Relaxed structures from a DFT study of atomic F adsorbed on bare Cu2O(111)

They can include metastable forms and reference structures, such as a clean host or a free molecule. Learned potentials proposed many of the starting structures, and made any amorphous part.

A slab (64 Cu, 1 F and 32 O atoms, net moment 1 μB), relaxed in r2SCAN+rVV10 with the first 48 atoms held:
97
Lattice="11.9648 0 0 -5.9824 10.3618 0 0 0 26" pbc="T T F"
O 3.5 1.739 5
O 9.482 1.739 5
O 0.509 6.92 5
O 6.491 6.92 5
Cu -1.04 2.603 5.627
Cu 4.942 2.603 5.627
Cu -4.031 7.784 5.627
Cu 1.951 7.784 5.627
Cu 3.378 0.077 5.687
Cu 9.361 0.077 5.687
Cu 2.124 2.662 5.716
Cu 8.107 2.662 5.716
Cu 0.387 5.258 5.687
Cu 6.369 5.258 5.687
Cu -0.867 7.843 5.716
Cu 5.116 7.843 5.716
O 0.505 3.472 6.111
O 6.487 3.472 6.111
O -2.486 8.653 6.111
O 3.496 8.653 6.111
Cu -2.011 4.684 6.224
Cu 3.971 4.684 6.224
Cu -5.002 9.865 6.224
Cu 0.98 9.865 6.224
O -0.15 0.395 7.472
O 5.833 0.395 7.472
O -3.141 5.576 7.472
O 2.841 5.576 7.472
Cu 0.05 3.676 7.914
Cu 6.032 3.676 7.914
Cu -2.941 8.857 7.914
Cu 3.041 8.857 7.914
Cu 1.334 1.229 8.211
Cu 4.325 1.218 8.158
Cu 7.316 1.229 8.211
Cu 10.307 1.218 8.158
Cu -1.658 6.41 8.211
Cu 1.334 6.399 8.158
Cu 4.325 6.41 8.211
Cu 7.316 6.399 8.158
Cu 2.772 3.872 8.253
Cu 8.754 3.872 8.253
Cu -0.219 9.053 8.253
Cu 5.763 9.053 8.253
O 2.842 2.11 8.836
O 8.824 2.11 8.836
O -0.149 7.291 8.836
O 5.833 7.291 8.836
O -0.285 3.773 9.732
O 5.738 3.825 9.728
O -3.227 8.933 9.747
O 2.723 8.924 9.735
Cu 4.213 4.716 10.283
Cu 7.277 4.725 10.263
Cu -4.721 9.89 10.296
Cu 4.204 9.853 10.345
Cu -0.264 2.048 10.423
Cu 5.751 2.105 10.406
Cu 1.199 4.66 10.405
Cu -1.724 9.829 10.367
Cu 1.257 9.821 10.427
Cu -1.746 4.646 10.466
Cu -3.201 7.239 10.514
Cu 2.759 7.21 10.464
Cu 2.697 1.821 10.669
Cu 8.713 1.914 10.666
Cu 5.704 6.935 10.659
Cu -0.216 7.131 10.658
O 11.698 0.311 11.037
O 5.742 0.37 11.043
O 2.712 5.473 11.098
O 8.733 5.507 11.156
Cu 3.018 4.067 12.334
Cu 5.855 9.208 12.253
O 5.602 6.263 12.423
O 2.522 1.329 12.471
O 8.677 1.644 12.502
Cu 8.139 4.317 12.524
O -0.238 6.99 12.482
Cu -0.231 5.179 12.726
Cu -0.452 10.071 12.74
Cu 1.131 2.501 12.786
Cu 10.168 2.693 12.779
Cu 4.262 7.464 12.835
Cu 1.366 7.847 12.788
Cu 2.847 10.198 12.794
Cu 7.056 7.265 12.943
Cu -3.616 9.895 12.881
Cu 5.575 4.507 12.995
Cu -1.856 7.762 12.961
Cu 4.076 2.101 13.088
Cu 7.064 2.279 13.092
O -0.276 3.487 13.322
O 2.929 8.511 13.396
O -3.524 8.217 13.528
O 5.527 2.885 13.797
F -0.802 9.19 14.262

A slab (64 Cu, 1 F and 32 O atoms, net moment 1 μB), relaxed in r2SCAN+rVV10 with the first 48 atoms held:
97
Lattice="11.9648 0 0 -5.9824 10.3618 0 0 0 26" pbc="T T F"
O 3.5 1.739 5
O 9.482 1.739 5
O 0.509 6.92 5
O 6.491 6.92 5
Cu -1.04 2.603 5.627
Cu 4.942 2.603 5.627
Cu -4.031 7.784 5.627
Cu 1.951 7.784 5.627
Cu 3.378 0.077 5.687
Cu 9.361 0.077 5.687
Cu 2.124 2.662 5.716
Cu 8.107 2.662 5.716
Cu 0.387 5.258 5.687
Cu 6.369 5.258 5.687
Cu -0.867 7.843 5.716
Cu 5.116 7.843 5.716
O 0.505 3.472 6.111
O 6.487 3.472 6.111
O -2.486 8.653 6.111
O 3.496 8.653 6.111
Cu -2.011 4.684 6.224
Cu 3.971 4.684 6.224
Cu -5.002 9.865 6.224
Cu 0.98 9.865 6.224
O -0.15 0.395 7.472
O 5.833 0.395 7.472
O -3.141 5.576 7.472
O 2.841 5.576 7.472
Cu 0.05 3.676 7.914
Cu 6.032 3.676 7.914
Cu -2.941 8.857 7.914
Cu 3.041 8.857 7.914
Cu 1.334 1.229 8.211
Cu 4.325 1.218 8.158
Cu 7.316 1.229 8.211
Cu 10.307 1.218 8.158
Cu -1.658 6.41 8.211
Cu 1.334 6.399 8.158
Cu 4.325 6.41 8.211
Cu 7.316 6.399 8.158
Cu 2.772 3.872 8.253
Cu 8.754 3.872 8.253
Cu -0.219 9.053 8.253
Cu 5.763 9.053 8.253
O 2.842 2.11 8.836
O 8.824 2.11 8.836
O -0.149 7.291 8.836
O 5.833 7.291 8.836
O -0.255 3.789 9.736
O 5.723 3.809 9.727
O -3.265 8.95 9.735
O 2.719 8.952 9.743
Cu 4.223 4.747 10.277
Cu 7.262 4.695 10.267
Cu -4.747 9.916 10.297
Cu -0.265 2.067 10.44
Cu 5.737 2.067 10.351
Cu -1.729 4.668 10.432
Cu 1.228 4.684 10.41
Cu -1.746 9.81 10.356
Cu 1.232 9.848 10.402
Cu 4.207 9.844 10.381
Cu -3.224 7.243 10.471
Cu 2.765 7.244 10.48
Cu 2.663 1.83 10.675
Cu 8.733 1.928 10.659
Cu 5.694 6.969 10.662
Cu -0.174 7.243 10.667
O 5.7 0.354 11.008
O 11.671 0.33 11.067
O 2.731 5.513 11.113
O 8.729 5.501 11.096
Cu 3.057 4.073 12.311
Cu 5.985 9.301 12.336
O 5.554 6.377 12.444
O 2.43 1.351 12.471
O 8.679 1.776 12.501
O -0.151 7.178 12.504
Cu 8.065 4.536 12.607
Cu -0.195 5.352 12.722
Cu 1.092 2.579 12.771
Cu 10.161 2.836 12.765
Cu -1.869 7.74 12.834
Cu 0.263 10.207 12.831
Cu 4.26 7.625 12.864
Cu 1.428 8.021 12.905
Cu -3.577 9.911 12.947
Cu 2.757 10.343 12.902
Cu 5.546 4.61 12.987
Cu 7.076 7.278 12.955
Cu 4.011 2.114 13.108
Cu 7.047 2.395 13.067
O -0.277 3.645 13.26
O -3.469 8.195 13.525
O 2.977 8.678 13.544
F 4.558 0.138 13.696
O 5.487 2.971 13.739

A slab (64 Cu, 1 F and 32 O atoms, net moment 1 μB), relaxed in r2SCAN+rVV10 with the first 48 atoms held:
97
Lattice="11.9648 0 0 -5.9824 10.3618 0 0 0 26" pbc="T T F"
O 3.5 1.739 5
O 9.482 1.739 5
O 0.509 6.92 5
O 6.491 6.92 5
Cu -1.04 2.603 5.627
Cu 4.942 2.603 5.627
Cu -4.031 7.784 5.627
Cu 1.951 7.784 5.627
Cu 3.378 0.077 5.687
Cu 9.361 0.077 5.687
Cu 2.124 2.662 5.716
Cu 8.107 2.662 5.716
Cu 0.387 5.258 5.687
Cu 6.369 5.258 5.687
Cu -0.867 7.843 5.716
Cu 5.116 7.843 5.716
O 0.505 3.472 6.111
O 6.487 3.472 6.111
O -2.486 8.653 6.111
O 3.496 8.653 6.111
Cu -2.011 4.684 6.224
Cu 3.971 4.684 6.224
Cu -5.002 9.865 6.224
Cu 0.98 9.865 6.224
O -0.15 0.395 7.472
O 5.833 0.395 7.472
O -3.141 5.576 7.472
O 2.841 5.576 7.472
Cu 0.05 3.676 7.914
Cu 6.032 3.676 7.914
Cu -2.941 8.857 7.914
Cu 3.041 8.857 7.914
Cu 1.334 1.229 8.211
Cu 4.325 1.218 8.158
Cu 7.316 1.229 8.211
Cu 10.307 1.218 8.158
Cu -1.658 6.41 8.211
Cu 1.334 6.399 8.158
Cu 4.325 6.41 8.211
Cu 7.316 6.399 8.158
Cu 2.772 3.872 8.253
Cu 8.754 3.872 8.253
Cu -0.219 9.053 8.253
Cu 5.763 9.053 8.253
O 2.842 2.11 8.836
O 8.824 2.11 8.836
O -0.149 7.291 8.836
O 5.833 7.291 8.836
O -0.26 3.81 9.727
O 5.728 3.791 9.736
O -3.262 8.954 9.744
O 2.718 8.95 9.736
Cu -0.245 2.067 10.35
Cu -1.759 4.749 10.276
Cu 1.278 4.695 10.27
Cu 1.238 9.918 10.297
Cu 5.718 2.069 10.442
Cu 4.254 4.668 10.434
Cu 7.211 4.686 10.411
Cu -4.75 9.848 10.403
Cu -1.775 9.846 10.381
Cu 4.237 9.81 10.359
Cu -3.217 7.245 10.479
Cu 2.759 7.243 10.472
Cu 8.645 1.832 10.675
Cu 2.753 1.927 10.659
Cu -0.288 6.971 10.662
Cu 5.808 7.243 10.667
O 11.683 0.355 11.008
O 5.69 0.332 11.068
O 2.746 5.501 11.097
O 8.714 5.515 11.114
Cu 9.041 4.073 12.31
Cu 0.007 9.305 12.338
O -0.427 6.381 12.444
O 8.413 1.353 12.471
O 2.7 1.776 12.501
O 5.831 7.179 12.503
Cu 2.087 4.538 12.61
Cu 5.788 5.353 12.726
Cu 7.075 2.581 12.774
Cu 4.179 2.838 12.769
Cu 4.113 7.742 12.835
Cu -5.72 10.208 12.832
Cu -1.721 7.629 12.865
Cu -4.555 8.022 12.905
Cu 2.408 9.913 12.949
Cu -3.224 10.343 12.904
Cu -0.435 4.612 12.982
Cu 1.094 7.281 12.956
Cu 9.995 2.114 13.106
Cu 1.068 2.396 13.064
O 5.706 3.646 13.265
O 2.515 8.197 13.527
O -3.006 8.678 13.546
F 10.538 0.136 13.694
O -0.493 2.973 13.733

A slab (64 Cu and 32 O atoms), relaxed in r2SCAN+rVV10 with the first 48 atoms held:
96
Lattice="11.9648 0 0 -5.9824 10.3618 0 0 0 26" pbc="T T F"
O 3.5 1.739 5
O 9.482 1.739 5
O 0.509 6.92 5
O 6.491 6.92 5
Cu -1.04 2.603 5.627
Cu 4.942 2.603 5.627
Cu -4.031 7.784 5.627
Cu 1.951 7.784 5.627
Cu 3.378 0.077 5.687
Cu 9.361 0.077 5.687
Cu 2.124 2.662 5.716
Cu 8.107 2.662 5.716
Cu 0.387 5.258 5.687
Cu 6.369 5.258 5.687
Cu -0.867 7.843 5.716
Cu 5.116 7.843 5.716
O 0.505 3.472 6.111
O 6.487 3.472 6.111
O -2.486 8.653 6.111
O 3.496 8.653 6.111
Cu -2.011 4.684 6.224
Cu 3.971 4.684 6.224
Cu -5.002 9.865 6.224
Cu 0.98 9.865 6.224
O -0.15 0.395 7.472
O 5.833 0.395 7.472
O -3.141 5.576 7.472
O 2.841 5.576 7.472
Cu 0.05 3.676 7.914
Cu 6.032 3.676 7.914
Cu -2.941 8.857 7.914
Cu 3.041 8.857 7.914
Cu 1.334 1.229 8.211
Cu 4.325 1.218 8.158
Cu 7.316 1.229 8.211
Cu 10.307 1.218 8.158
Cu -1.658 6.41 8.211
Cu 1.334 6.399 8.158
Cu 4.325 6.41 8.211
Cu 7.316 6.399 8.158
Cu 2.772 3.872 8.253
Cu 8.754 3.872 8.253
Cu -0.219 9.053 8.253
Cu 5.763 9.053 8.253
O 2.842 2.11 8.836
O 8.824 2.11 8.836
O -0.149 7.291 8.836
O 5.833 7.291 8.836
O -0.24 3.759 9.74
O 5.744 3.761 9.74
O -3.253 8.938 9.737
O 2.728 8.934 9.737
Cu -1.735 4.714 10.292
Cu 4.246 4.713 10.29
Cu -1.735 9.878 10.276
Cu 4.245 9.876 10.274
Cu -0.216 2.031 10.427
Cu 5.766 2.034 10.428
Cu 1.262 4.627 10.389
Cu 7.246 4.63 10.388
Cu -3.237 7.211 10.426
Cu 2.746 7.207 10.426
Cu -4.735 9.823 10.395
Cu 1.247 9.822 10.395
Cu 2.844 1.821 10.666
Cu 8.827 1.818 10.665
Cu -0.271 6.998 10.662
Cu 5.713 6.994 10.662
O 5.748 0.309 11.097
O 11.728 0.307 11.096
O 2.736 5.486 11.104
O 8.72 5.49 11.103
Cu 3.079 4.101 12.368
Cu 9.051 4.099 12.364
Cu -0.556 9.284 12.362
Cu 5.429 9.274 12.354
O 2.889 1.315 12.467
O 8.874 1.306 12.465
O -0.374 6.497 12.463
O 5.615 6.485 12.461
Cu 4.412 2.219 12.949
Cu 10.393 2.22 12.942
Cu 1.394 2.31 12.881
Cu 7.382 2.303 12.884
Cu -0.351 4.696 12.87
Cu 5.641 4.686 12.874
Cu -1.893 7.406 12.943
Cu 4.096 7.395 12.942
Cu 1.122 7.489 12.887
Cu 7.105 7.486 12.888
Cu -3.119 9.876 12.872
Cu 2.868 9.866 12.871
O -0.102 3.049 13.556
O 5.887 3.04 13.564
O -3.365 8.229 13.561
O 2.624 8.219 13.558
